Relaxed structures from a DFT study of interstitial H at the coincidence interface of RuAl(110) with Ti(0001)

They can include metastable forms and reference structures, such as a clean host or a free molecule. Learned potentials proposed many of the starting structures, and made any amorphous part.

A periodic cell (Al60HRu60Ti72), relaxed in r2SCAN with the first 38 atoms held:
193
Lattice="8.9482 4.2182 0 -2.9827 12.6547 0 -0.1492 -0.9537 22.2344" pbc="T T T"
Ti 2.856 1.254 19.24
Ti 2.778 13.701 19.25
Ti -0.05 1.439 19.283
Ti -1.22 3.969 19.327
Ti 4.975 8.47 19.323
Ti 6.72 10.925 19.283
Ti 3.974 11.203 19.319
Ti 5.659 13.474 19.33
Ti 6.041 5.853 19.366
Ti 3.259 6.085 19.406
Ti 0.498 6.358 19.377
Ti 2.273 8.807 19.404
Ti -0.477 9.043 19.405
Ti 7.348 3.346 19.546
Ti 4.458 3.516 19.536
Ti 1.592 3.727 19.467
Ti 1.17 11.446 19.471
Ti -1.696 11.624 19.53
Ru 5.856 7.551 21.419
Ru 5.816 11.782 21.43
Ru -0.094 3.385 21.458
Ru 2.894 3.369 21.535
Ru -0.136 7.584 21.454
Ru 2.866 7.565 21.456
Ru -0.166 11.747 21.544
Ru 2.815 11.728 21.479
Ru -0.139 -0.886 21.566
Ru 5.859 3.344 21.566
Al 1.38 1.241 21.705
Al 4.337 1.221 21.696
Al -1.605 5.46 21.748
Al 4.301 13.88 21.736
Al 4.407 5.44 21.793
Al 7.379 5.45 21.752
Al 1.424 5.458 21.792
Al -1.681 9.682 21.786
Al 1.304 9.677 21.804
Al 4.324 9.673 21.759
Ru 0.041 2.203 1.52
Ru 3.009 2.193 1.504
Al 1.528 4.306 1.512
Al 4.508 4.3 1.537
Al 7.482 4.301 1.543
Ru 0.029 6.413 1.539
Ru 6.015 6.418 1.547
Al -1.48 8.517 1.493
Al 1.515 8.52 1.5
Al 4.511 8.524 1.492
Al 7.499 8.525 1.489
Ru 5.992 10.629 1.531
Al -1.476 12.74 1.536
Al 1.507 12.734 1.513
Al 4.487 12.732 1.491
Ru 2.992 14.837 1.515
Ru 5.965 14.838 1.541
Ru 3.027 6.414 1.559
Ru 0.003 10.626 1.563
Ru 3.004 10.628 1.553
Ru 0.024 0.086 3.628
Al 1.526 2.198 3.647
Al 4.499 2.196 3.646
Ru 0.038 4.31 3.616
Ru 3.015 4.307 3.629
Ru 5.994 4.305 3.632
Ru 0.024 8.523 3.61
Ru 3.016 8.527 3.609
Ru 6.008 8.53 3.607
Ru 0.024 12.739 3.623
Ru 3.008 12.739 3.615
Ru 5.989 12.739 3.611
Al -1.458 6.417 3.663
Al 1.524 6.419 3.666
Al 4.516 6.419 3.669
Al 7.5 6.418 3.658
Al -1.478 10.631 3.673
Al 1.514 10.631 3.674
Al 4.508 10.632 3.668
Al 4.491 14.849 3.659
Al 1.531 4.319 5.734
Al 4.511 4.318 5.74
Al 7.483 4.315 5.737
Al -1.459 8.536 5.72
Al 1.52 8.539 5.712
Al 4.525 8.537 5.699
Al 7.51 8.538 5.717
Al 1.514 12.749 5.714
Al -1.473 12.751 5.724
Al 4.505 12.75 5.715
Ru 0.037 2.21 5.756
Ru 3.015 2.21 5.753
Ru 0.04 6.433 5.768
Ru 3.02 6.43 5.765
Ru 6.006 6.428 5.76
Ru 0.024 10.64 5.774
Ru 3.017 10.642 5.77
Ru 6.009 10.648 5.773
Ru 3.011 14.861 5.759
Ru 5.99 14.858 5.77
Al 1.523 2.218 7.841
Al 7.504 6.433 7.848
Ru 3.043 8.542 7.805
Ru 6.026 8.543 7.825
Ru 0.011 12.753 7.833
Ru 3.003 12.755 7.825
Ru 5.999 12.757 7.843
Ru 0.018 0.093 7.862
Al 4.501 2.213 7.851
Ru 0.058 4.342 7.862
Ru 3.036 4.328 7.873
Ru 6.001 4.317 7.88
Al -1.438 6.436 7.897
Al 1.546 6.436 7.885
Al 4.524 6.428 7.868
Ru 0.038 8.543 7.858
Al -1.471 10.644 7.895
Al 1.521 10.65 7.882
Al 4.519 10.651 7.882
Al 4.499 14.862 7.877
Al 4.572 8.53 9.815
Al 1.619 8.565 9.807
Al 1.468 12.77 9.822
Al 4.459 12.755 9.828
Al 1.572 4.331 9.892
Al 4.52 4.329 9.928
Al 7.473 4.314 9.912
Al -1.481 8.536 9.872
Al 7.554 8.537 9.851
Al -1.506 12.761 9.861
Ru 0.044 2.223 10.055
Ru 2.995 2.207 10.055
Ru 0.083 6.443 10.145
Ru 3.068 6.473 10.128
Ru 6.041 6.457 10.073
Ru 2.981 14.834 10.095
Ru 6.013 10.622 10.185
Ru 0.027 10.66 10.188
Ru 3.022 10.655 10.159
Ru 5.968 14.834 10.175
H 0.473 7.767 11.248
Ti 4.387 2.02 12.087
Ti 1.502 2.188 12.07
Ti 7.564 6.564 12.086
Ti 4.692 6.734 12.139
Ti 6.307 9.132 12.237
Ti 3.568 9.365 12.216
Ti 2.577 12.092 12.218
Ti -0.191 12.327 12.248
Ti 4.262 14.459 12.178
Ti -0.046 -0.125 12.327
Ti 0.205 4.699 12.312
Ti 1.893 6.982 12.317
Ti 0.862 9.688 12.27
Ti -1.879 9.995 12.304
Ti 5.335 11.813 12.257
Ti 5.999 4.279 12.379
Ti 3.086 4.49 12.378
Ti -0.95 7.192 12.397
Ti 2.871 1.27 14.505
Ti 0.033 1.503 14.521
Ti 5.529 13.415 14.543
Ti 2.712 13.684 14.505
Ti 7.383 3.355 14.635
Ti 4.521 3.568 14.641
Ti 1.663 3.782 14.624
Ti -1.174 4.02 14.585
Ti 6.154 5.929 14.557
Ti 3.348 6.127 14.617
Ti 0.532 6.327 14.643
Ti 4.962 8.435 14.595
Ti 2.177 8.68 14.63
Ti -0.611 8.928 14.601
Ti 6.619 10.779 14.64
Ti 3.84 11.052 14.563
Ti 1.054 11.311 14.593
Ti -1.73 11.572 14.639
Ti 4.322 1.954 16.979
Ti 1.461 2.167 16.985
Ti 7.579 6.603 16.985
Ti 4.787 6.85 17.021
Ti -0.793 7.38 17.031
Ti 6.458 9.231 17.03
Ti 3.669 9.5 17.003
Ti 0.872 9.733 17.035
Ti -1.927 9.939 17.036
Ti 5.312 11.846 16.983
Ti 2.501 12.046 17.011
Ti 4.197 14.39 17.003
Ti -0.142 -0.195 17.095
Ti 5.968 4.247 17.114
Ti 3.138 4.486 17.119
Ti 0.326 4.75 17.08
Ti 2 7.12 17.065
Ti -0.3 12.25 17.061

A periodic cell (Al60HRu60Ti72), relaxed in r2SCAN with the first 38 atoms held:
193
Lattice="8.9482 4.2182 0 -2.9827 12.6547 0 -0.1492 -0.9537 22.2344" pbc="T T T"
Ti 2.856 1.254 19.24
Ti 2.778 13.701 19.25
Ti -0.05 1.439 19.283
Ti -1.22 3.969 19.327
Ti 4.975 8.47 19.323
Ti 6.72 10.925 19.283
Ti 3.974 11.203 19.319
Ti 5.659 13.474 19.33
Ti 6.041 5.853 19.366
Ti 3.259 6.085 19.406
Ti 0.498 6.358 19.377
Ti 2.273 8.807 19.404
Ti -0.477 9.043 19.405
Ti 7.348 3.346 19.546
Ti 4.458 3.516 19.536
Ti 1.592 3.727 19.467
Ti 1.17 11.446 19.471
Ti -1.696 11.624 19.53
Ru 5.856 7.551 21.419
Ru 5.816 11.782 21.43
Ru -0.094 3.385 21.458
Ru 2.894 3.369 21.535
Ru -0.136 7.584 21.454
Ru 2.866 7.565 21.456
Ru -0.166 11.747 21.544
Ru 2.815 11.728 21.479
Ru -0.139 -0.886 21.566
Ru 5.859 3.344 21.566
Al 1.38 1.241 21.705
Al 4.337 1.221 21.696
Al -1.605 5.46 21.748
Al 4.301 13.88 21.736
Al 4.407 5.44 21.793
Al 7.379 5.45 21.752
Al 1.424 5.458 21.792
Al -1.681 9.682 21.786
Al 1.304 9.677 21.804
Al 4.324 9.673 21.759
Ru 0.036 2.193 1.521
Ru 3.005 2.184 1.504
Al 1.524 4.297 1.51
Al 4.505 4.291 1.536
Al 7.478 4.292 1.544
Ru 0.025 6.402 1.539
Ru 6.011 6.409 1.548
Al -1.485 8.507 1.494
Al 1.51 8.511 1.501
Al 4.505 8.514 1.492
Al 7.492 8.517 1.488
Ru 5.987 10.618 1.532
Al -1.481 12.73 1.537
Al 1.502 12.725 1.514
Al 4.481 12.723 1.492
Ru 2.989 14.828 1.514
Ru 5.96 14.829 1.54
Ru 3.023 6.404 1.56
Ru -0.002 10.615 1.562
Ru 3 10.618 1.551
Ru 0.016 0.07 3.631
Al 1.518 2.18 3.646
Al 4.49 2.179 3.645
Ru 0.028 4.292 3.613
Ru 3.008 4.29 3.625
Ru 5.987 4.288 3.633
Ru 0.015 8.504 3.611
Ru 3.005 8.508 3.611
Ru 5.994 8.512 3.608
Ru 0.015 12.722 3.624
Ru 2.998 12.721 3.615
Ru 5.98 12.72 3.612
Al -1.468 6.398 3.665
Al 1.514 6.4 3.668
Al 4.506 6.401 3.67
Al 7.49 6.4 3.66
Al -1.488 10.613 3.669
Al 1.506 10.613 3.67
Al 4.495 10.614 3.668
Al 4.482 14.832 3.656
Al 1.525 4.293 5.724
Al 4.5 4.292 5.739
Al 7.474 4.291 5.743
Al -1.471 8.508 5.722
Al 1.504 8.509 5.718
Al 4.501 8.512 5.71
Al 7.492 8.512 5.71
Al -1.485 12.725 5.729
Al 1.499 12.725 5.715
Al 4.489 12.724 5.711
Ru 0.025 2.184 5.755
Ru 3.002 2.182 5.752
Ru 0.027 6.402 5.773
Ru 3.008 6.404 5.768
Ru 5.991 6.403 5.762
Ru 0.012 10.615 5.765
Ru 2.998 10.614 5.77
Ru 5.991 10.62 5.771
Ru 2.999 14.837 5.756
Ru 5.976 14.832 5.765
Al 1.516 2.177 7.843
Al 4.487 2.184 7.844
Ru 0.047 4.295 7.839
Ru 3.004 8.505 7.831
Ru 6.006 8.508 7.82
Ru -0.004 12.713 7.84
Ru 2.986 12.722 7.82
Ru 5.972 12.72 7.839
Ru 0.01 0.061 7.875
Ru 3.02 4.297 7.869
Ru 5.989 4.29 7.883
Al -1.459 6.399 7.888
Al 1.525 6.402 7.893
Al 4.504 6.399 7.875
Al 7.489 6.395 7.851
Ru 0.015 8.508 7.86
Al -1.49 10.605 7.878
Al 1.501 10.608 7.882
Al 4.493 10.609 7.879
Al 4.484 14.832 7.87
Al 4.546 8.496 9.814
Al 7.54 8.49 9.824
Al 4.431 12.721 9.829
Al 1.461 12.767 9.805
Al 1.563 4.289 9.876
Al 4.51 4.297 9.92
Al 7.466 4.282 9.924
Al -1.511 8.483 9.864
Al 1.538 8.488 9.868
Al -1.501 12.707 9.888
Ru 0.04 2.188 10.057
Ru 2.986 2.174 10.058
Ru 6.026 6.434 10.087
Ru 0.004 10.563 10.125
Ru 2.968 14.812 10.081
Ru 5.953 14.791 10.144
Ru 0.037 6.377 10.194
Ru 3.044 6.438 10.156
Ru 2.997 10.609 10.15
Ru 5.981 10.583 10.163
H 1.059 11.388 11.253
Ti 4.397 2.041 12.09
Ti 1.503 2.218 12.078
Ti 7.572 6.583 12.091
Ti 4.299 14.497 12.142
Ti 4.717 6.772 12.173
Ti 6.376 9.176 12.205
Ti 3.637 9.429 12.22
Ti 5.415 11.885 12.239
Ti 2.662 12.16 12.228
Ti 0.222 4.746 12.27
Ti 1.932 7.017 12.328
Ti -0.81 7.318 12.323
Ti 0.928 9.738 12.336
Ti -1.831 10.043 12.264
Ti -0.188 12.397 12.336
Ti -0.047 -0.095 12.357
Ti 5.995 4.302 12.385
Ti 3.096 4.52 12.361
Ti 2.888 1.328 14.525
Ti 0.062 1.534 14.529
Ti 5.553 13.473 14.53
Ti 2.739 13.73 14.501
Ti 7.388 3.387 14.646
Ti 4.531 3.61 14.65
Ti 1.679 3.834 14.619
Ti -1.139 4.047 14.579
Ti 6.188 5.958 14.564
Ti 3.377 6.158 14.622
Ti 0.553 6.375 14.643
Ti 5.009 8.477 14.583
Ti 2.216 8.716 14.627
Ti -0.589 8.976 14.595
Ti 6.68 10.834 14.589
Ti 3.883 11.096 14.554
Ti 1.097 11.364 14.633
Ti -1.708 11.597 14.647
Ti 4.338 1.966 16.979
Ti 1.469 2.191 16.989
Ti 7.588 6.62 16.988
Ti 4.801 6.868 17.021
Ti -0.786 7.394 17.022
Ti 6.475 9.256 17.016
Ti 3.68 9.514 16.998
Ti 0.885 9.743 17.042
Ti -1.917 9.955 17.035
Ti 5.334 11.854 16.976
Ti 2.52 12.061 17.011
Ti 4.207 14.401 16.999
Ti -0.133 -0.182 17.098
Ti 5.975 4.261 17.119
Ti 3.145 4.498 17.121
Ti 0.337 4.766 17.079
Ti 2.012 7.134 17.069
Ti -0.295 12.263 17.069

A periodic cell (Al60HRu60Ti72), relaxed in r2SCAN with the first 38 atoms held:
193
Lattice="8.9482 4.2182 0 -2.9827 12.6547 0 -0.1492 -0.9537 22.2344" pbc="T T T"
Ti 2.856 1.254 19.24
Ti 2.778 13.701 19.25
Ti -0.05 1.439 19.283
Ti -1.22 3.969 19.327
Ti 4.975 8.47 19.323
Ti 6.72 10.925 19.283
Ti 3.974 11.203 19.319
Ti 5.659 13.474 19.33
Ti 6.041 5.853 19.366
Ti 3.259 6.085 19.406
Ti 0.498 6.358 19.377
Ti 2.273 8.807 19.404
Ti -0.477 9.043 19.405
Ti 7.348 3.346 19.546
Ti 4.458 3.516 19.536
Ti 1.592 3.727 19.467
Ti 1.17 11.446 19.471
Ti -1.696 11.624 19.53
Ru 5.856 7.551 21.419
Ru 5.816 11.782 21.43
Ru -0.094 3.385 21.458
Ru 2.894 3.369 21.535
Ru -0.136 7.584 21.454
Ru 2.866 7.565 21.456
Ru -0.166 11.747 21.544
Ru 2.815 11.728 21.479
Ru -0.139 -0.886 21.566
Ru 5.859 3.344 21.566
Al 1.38 1.241 21.705
Al 4.337 1.221 21.696
Al -1.605 5.46 21.748
Al 4.301 13.88 21.736
Al 4.407 5.44 21.793
Al 7.379 5.45 21.752
Al 1.424 5.458 21.792
Al -1.681 9.682 21.786
Al 1.304 9.677 21.804
Al 4.324 9.673 21.759
Ru 0.04 2.201 1.52
Ru 3.008 2.191 1.504
Al 1.527 4.303 1.511
Al 4.508 4.297 1.535
Al 7.481 4.298 1.543
Ru 0.028 6.41 1.539
Ru 6.013 6.416 1.547
Al -1.481 8.514 1.494
Al 1.513 8.518 1.501
Al 4.509 8.521 1.491
Al 7.496 8.523 1.489
Ru 5.991 10.626 1.532
Al -1.477 12.737 1.536
Al 1.507 12.732 1.513
Al 4.485 12.729 1.49
Ru 2.992 14.835 1.514
Ru 5.964 14.835 1.54
Ru 3.026 6.412 1.56
Ru 0.002 10.623 1.563
Ru 3.003 10.625 1.552
Ru 0.023 0.082 3.628
Al 1.526 2.194 3.645
Al 4.498 2.191 3.644
Ru 0.035 4.306 3.614
Ru 3.014 4.303 3.626
Ru 5.992 4.3 3.631
Ru 0.021 8.517 3.613
Ru 3.012 8.521 3.61
Ru 6.001 8.525 3.607
Ru 0.023 12.734 3.622
Ru 3.008 12.733 3.616
Ru 5.986 12.733 3.612
Al -1.462 6.411 3.665
Al 1.521 6.413 3.667
Al 4.513 6.414 3.669
Al 7.496 6.414 3.658
Al -1.48 10.626 3.671
Al 1.512 10.626 3.674
Al 4.504 10.626 3.668
Al 4.489 14.845 3.657
Al 1.532 4.312 5.726
Al 4.509 4.311 5.739
Al 7.478 4.309 5.734
Al -1.47 8.526 5.722
Al 1.52 8.53 5.715
Al 4.511 8.53 5.709
Al 7.502 8.531 5.712
Al -1.473 12.743 5.721
Al 1.515 12.741 5.709
Al 4.506 12.743 5.722
Ru 0.034 2.202 5.752
Ru 3.015 2.202 5.75
Ru 0.036 6.423 5.772
Ru 3.017 6.423 5.767
Ru 6 6.423 5.76
Ru 0.021 10.63 5.774
Ru 3.013 10.636 5.773
Ru 6.001 10.638 5.773
Ru 3.009 14.853 5.757
Ru 5.987 14.852 5.765
Al 1.526 2.211 7.832
Ru 0.057 4.322 7.846
Al 7.499 6.421 7.846
Ru 0.029 8.528 7.85
Ru 3.021 8.53 7.83
Ru 6.019 8.534 7.821
Ru 0.02 12.743 7.823
Ru 2.997 12.745 7.828
Ru 0.014 0.082 7.854
Al 4.503 2.208 7.851
Ru 3.032 4.322 7.871
Ru 5.999 4.311 7.881
Al -1.447 6.425 7.89
Al 1.537 6.426 7.891
Al 4.517 6.423 7.87
Al -1.473 10.635 7.887
Al 1.516 10.631 7.886
Al 4.509 10.641 7.885
Ru 5.994 12.752 7.86
Al 4.495 14.851 7.873
Al 4.568 8.522 9.814
Al 7.548 8.522 9.834
Al 4.445 12.741 9.839
Al -1.487 12.821 9.806
Al 1.466 12.762 9.828
Al 1.571 4.321 9.884
Al 4.521 4.327 9.924
Al 7.481 4.302 9.913
Al -1.457 8.515 9.883
Al 1.548 8.524 9.854
Ru 0.042 2.218 10.052
Ru 3.003 2.208 10.055
Ru 3.058 6.472 10.139
Ru 6.038 6.452 10.076
Ru 2.987 14.833 10.098
Ru 5.989 14.806 10.146
Ru 0.058 6.417 10.188
Ru 0.022 10.649 10.174
Ru 2.999 10.629 10.161
Ru 6.006 10.614 10.17
H -1.812 11.502 11.197
Ti 4.394 2.012 12.098
Ti 1.501 2.193 12.072
Ti 7.56 6.57 12.089
Ti 4.696 6.742 12.145
Ti 6.336 9.142 12.217
Ti 3.581 9.377 12.209
Ti 2.594 12.1 12.225
Ti -0.198 12.325 12.241
Ti 4.26 14.446 12.187
Ti 0.21 4.71 12.29
Ti 1.893 6.984 12.297
Ti -0.855 7.239 12.345
Ti 0.871 9.699 12.282
Ti 5.351 11.806 12.255
Ti -0.057 -0.116 12.358
Ti 6 4.28 12.38
Ti 3.09 4.488 12.37
Ti -1.883 9.933 12.376
Ti 2.866 1.27 14.497
Ti 0.036 1.51 14.53
Ti 2.712 13.692 14.507
Ti 7.377 3.355 14.643
Ti 4.519 3.575 14.641
Ti 1.669 3.792 14.618
Ti -1.162 4.025 14.582
Ti 6.165 5.934 14.556
Ti 3.357 6.135 14.609
Ti 0.545 6.335 14.646
Ti 4.981 8.452 14.579
Ti 2.191 8.686 14.617
Ti -0.593 8.928 14.623
Ti 6.656 10.806 14.6
Ti 3.854 11.053 14.559
Ti 1.055 11.322 14.594
Ti 5.516 13.416 14.563
Ti -1.728 11.575 14.675
Ti 4.324 1.956 16.979
Ti 1.465 2.169 16.983
Ti 7.579 6.608 16.987
Ti 4.792 6.855 17.017
Ti -0.792 7.374 17.028
Ti 6.465 9.241 17.02
Ti 3.671 9.497 17.002
Ti 0.881 9.736 17.038
Ti -1.922 9.938 17.048
Ti 5.322 11.838 16.983
Ti 2.511 12.046 17.01
Ti 4.199 14.392 17.008
Ti -0.144 -0.193 17.098
Ti 5.968 4.249 17.116
Ti 3.139 4.49 17.119
Ti 0.331 4.747 17.08
Ti 2.002 7.123 17.063
Ti -0.293 12.253 17.059

A periodic cell (Al60HRu60Ti72), relaxed in r2SCAN with the first 38 atoms held:
193
Lattice="8.9482 4.2182 0 -2.9827 12.6547 0 -0.1492 -0.9537 22.2344" pbc="T T T"
Ti 2.856 1.254 19.24
Ti 2.778 13.701 19.25
Ti -0.05 1.439 19.283
Ti -1.22 3.969 19.327
Ti 4.975 8.47 19.323
Ti 6.72 10.925 19.283
Ti 3.974 11.203 19.319
Ti 5.659 13.474 19.33
Ti 6.041 5.853 19.366
Ti 3.259 6.085 19.406
Ti 0.498 6.358 19.377
Ti 2.273 8.807 19.404
Ti -0.477 9.043 19.405
Ti 7.348 3.346 19.546
Ti 4.458 3.516 19.536
Ti 1.592 3.727 19.467
Ti 1.17 11.446 19.471
Ti -1.696 11.624 19.53
Ru 5.856 7.551 21.419
Ru 5.816 11.782 21.43
Ru -0.094 3.385 21.458
Ru 2.894 3.369 21.535
Ru -0.136 7.584 21.454
Ru 2.866 7.565 21.456
Ru -0.166 11.747 21.544
Ru 2.815 11.728 21.479
Ru -0.139 -0.886 21.566
Ru 5.859 3.344 21.566
Al 1.38 1.241 21.705
Al 4.337 1.221 21.696
Al -1.605 5.46 21.748
Al 4.301 13.88 21.736
Al 4.407 5.44 21.793
Al 7.379 5.45 21.752
Al 1.424 5.458 21.792
Al -1.681 9.682 21.786
Al 1.304 9.677 21.804
Al 4.324 9.673 21.759
Ru 0.037 2.195 1.521
Ru 3.006 2.184 1.504
Al 1.525 4.298 1.51
Al 4.506 4.291 1.535
Al 7.48 4.293 1.544
Ru 0.026 6.403 1.539
Ru 6.012 6.41 1.548
Al -1.482 8.509 1.494
Al 1.511 8.512 1.5
Al 4.507 8.515 1.492
Al 7.494 8.517 1.49
Ru 5.99 10.62 1.532
Al -1.48 12.731 1.537
Al 1.503 12.726 1.514
Al 4.482 12.724 1.491
Ru 2.99 14.829 1.515
Ru 5.962 14.83 1.541
Ru 3.024 6.405 1.56
Ru -0.001 10.617 1.562
Ru 3 10.618 1.551
Ru 0.019 0.071 3.632
Al 1.521 2.182 3.646
Al 4.493 2.18 3.645
Ru 0.031 4.294 3.614
Ru 3.011 4.291 3.625
Ru 5.989 4.289 3.632
Ru 0.019 8.506 3.613
Ru 3.008 8.51 3.61
Ru 5.996 8.514 3.609
Ru 0.017 12.724 3.624
Ru 3.001 12.723 3.615
Ru 5.983 12.723 3.61
Al -1.464 6.4 3.665
Al 1.517 6.402 3.668
Al 4.509 6.402 3.67
Al 7.492 6.402 3.659
Al -1.483 10.615 3.671
Al 1.505 10.615 3.67
Al 4.5 10.616 3.664
Al 4.486 14.833 3.659
Al 1.529 4.295 5.725
Al 4.503 4.295 5.74
Al 7.475 4.292 5.742
Al -1.469 8.51 5.718
Al 1.515 8.513 5.719
Al 4.5 8.513 5.712
Al 7.497 8.515 5.71
Al -1.478 12.727 5.73
Al 1.5 12.727 5.713
Al 4.495 12.729 5.713
Ru 0.029 2.185 5.755
Ru 3.007 2.186 5.753
Ru 0.033 6.407 5.775
Ru 3.011 6.406 5.768
Ru 5.995 6.405 5.761
Ru 0.014 10.615 5.775
Ru 3.003 10.621 5.76
Ru 5.993 10.622 5.769
Ru 3.002 14.839 5.756
Ru 5.984 14.835 5.769
Al 1.518 2.181 7.841
Al 4.491 2.183 7.848
Ru 0.054 4.299 7.841
Al 7.494 6.397 7.847
Ru 3.004 8.517 7.835
Ru 6.012 8.51 7.815
Ru 0.002 12.72 7.846
Ru 2.986 12.722 7.814
Ru 5.99 12.728 7.837
Ru 0.011 0.061 7.871
Ru 3.025 4.302 7.87
Ru 5.99 4.291 7.886
Al -1.454 6.399 7.888
Al 1.534 6.408 7.896
Al 4.505 6.406 7.872
Ru 0.019 8.509 7.858
Al -1.479 10.613 7.899
Al 1.501 10.613 7.882
Al 4.5 10.614 7.873
Al 4.488 14.834 7.868
Al 4.558 8.497 9.812
Al 7.543 8.492 9.825
Al 1.475 12.725 9.835
Al 4.438 12.733 9.8
Al 1.568 4.294 9.877
Al 4.513 4.303 9.928
Al 7.47 4.278 9.923
Al -1.486 8.498 9.88
Al 1.532 8.504 9.872
Al -1.516 12.721 9.878
Ru 0.041 2.192 10.056
Ru 2.989 2.177 10.051
Ru 6.034 6.433 10.077
Ru 3.012 10.588 10.091
Ru 6.015 10.582 10.145
Ru 2.968 14.807 10.077
Ru 0.046 6.381 10.194
Ru 3.05 6.449 10.156
Ru 0.01 10.633 10.215
Ru 5.954 14.782 10.158
H 3.856 11.063 11.5
Ti 4.395 2.057 12.073
Ti 1.506 2.204 12.071
Ti 7.571 6.58 12.09
Ti 4.286 14.487 12.145
Ti 4.718 6.739 12.158
Ti 6.349 9.178 12.202
Ti 5.454 11.942 12.23
Ti 0.213 4.734 12.269
Ti 1.909 7.008 12.32
Ti -0.822 7.294 12.338
Ti 3.609 9.324 12.257
Ti 0.934 9.755 12.314
Ti -1.826 10.044 12.289
Ti 2.574 12.172 12.289
Ti -0.159 12.366 12.268
Ti -0.044 -0.104 12.352
Ti 6.006 4.295 12.388
Ti 3.085 4.514 12.364
Ti 2.902 1.308 14.502
Ti 0.054 1.532 14.528
Ti 3.886 11.086 14.547
Ti 5.545 13.472 14.54
Ti 2.736 13.746 14.514
Ti 7.395 3.382 14.647
Ti 4.525 3.611 14.647
Ti 1.677 3.821 14.619
Ti -1.145 4.047 14.576
Ti 6.182 5.951 14.566
Ti 3.369 6.165 14.608
Ti 5.006 8.459 14.597
Ti 2.2 8.706 14.638
Ti -0.593 8.967 14.597
Ti 6.665 10.834 14.588
Ti 1.078 11.35 14.627
Ti -1.701 11.61 14.647
Ti 0.551 6.359 14.65
Ti 4.328 1.965 16.978
Ti 1.471 2.181 16.983
Ti 7.584 6.619 16.985
Ti 4.795 6.861 17.023
Ti -0.789 7.39 17.023
Ti 6.474 9.254 17.015
Ti 3.677 9.512 16.999
Ti 0.88 9.74 17.045
Ti -1.916 9.956 17.038
Ti 5.327 11.851 16.973
Ti 2.518 12.055 17.013
Ti 4.206 14.402 17.006
Ti -0.136 -0.185 17.101
Ti 5.974 4.256 17.119
Ti 3.143 4.499 17.12
Ti 0.333 4.757 17.079
Ti 2.009 7.13 17.069
Ti -0.293 12.264 17.066
